Relaxed point defects in Hf6Ge11 (P1)

Each is one defect in a periodic cell, named by the atoms that it adds and removes. Nearby atoms may have rearranged, and its site needn't be the most stable one. Unless it was free, the lattice is the bulk crystal's, which may come from another functional.

One interstitial He atom (Ge11HeHf6), relaxed in r2SCAN with the lattice free:
18
Lattice="-5.3054 -0.0313 0.0036 -1.3214 1.3503 -7.411 -2.6556 -8.0304 0.0241" pbc="T T T"
Ge -3.547 -3.495 -6.788
Ge -5.971 -6.026 -6.664
Ge -6.068 -0.736 -6.426
Hf -8.675 -6.101 -5.789
Hf -6.131 -3.41 -5.789
Hf -3.424 -0.712 -5.784
Ge -4.756 -4.722 -3.663
Ge -4.736 -2.071 -3.662
Ge -2.091 -2.056 -3.672
Ge -2.1 0.615 -3.656
Ge -7.417 -4.758 -3.623
Ge -4.763 0.63 -3.589
Hf -6 -6.077 -1.483
Hf -3.353 -3.303 -1.502
Hf -0.787 -0.815 -1.504
He -3.789 -5.976 -1.425
Ge -3.458 -0.688 -0.762
Ge -5.996 -3.452 -0.746
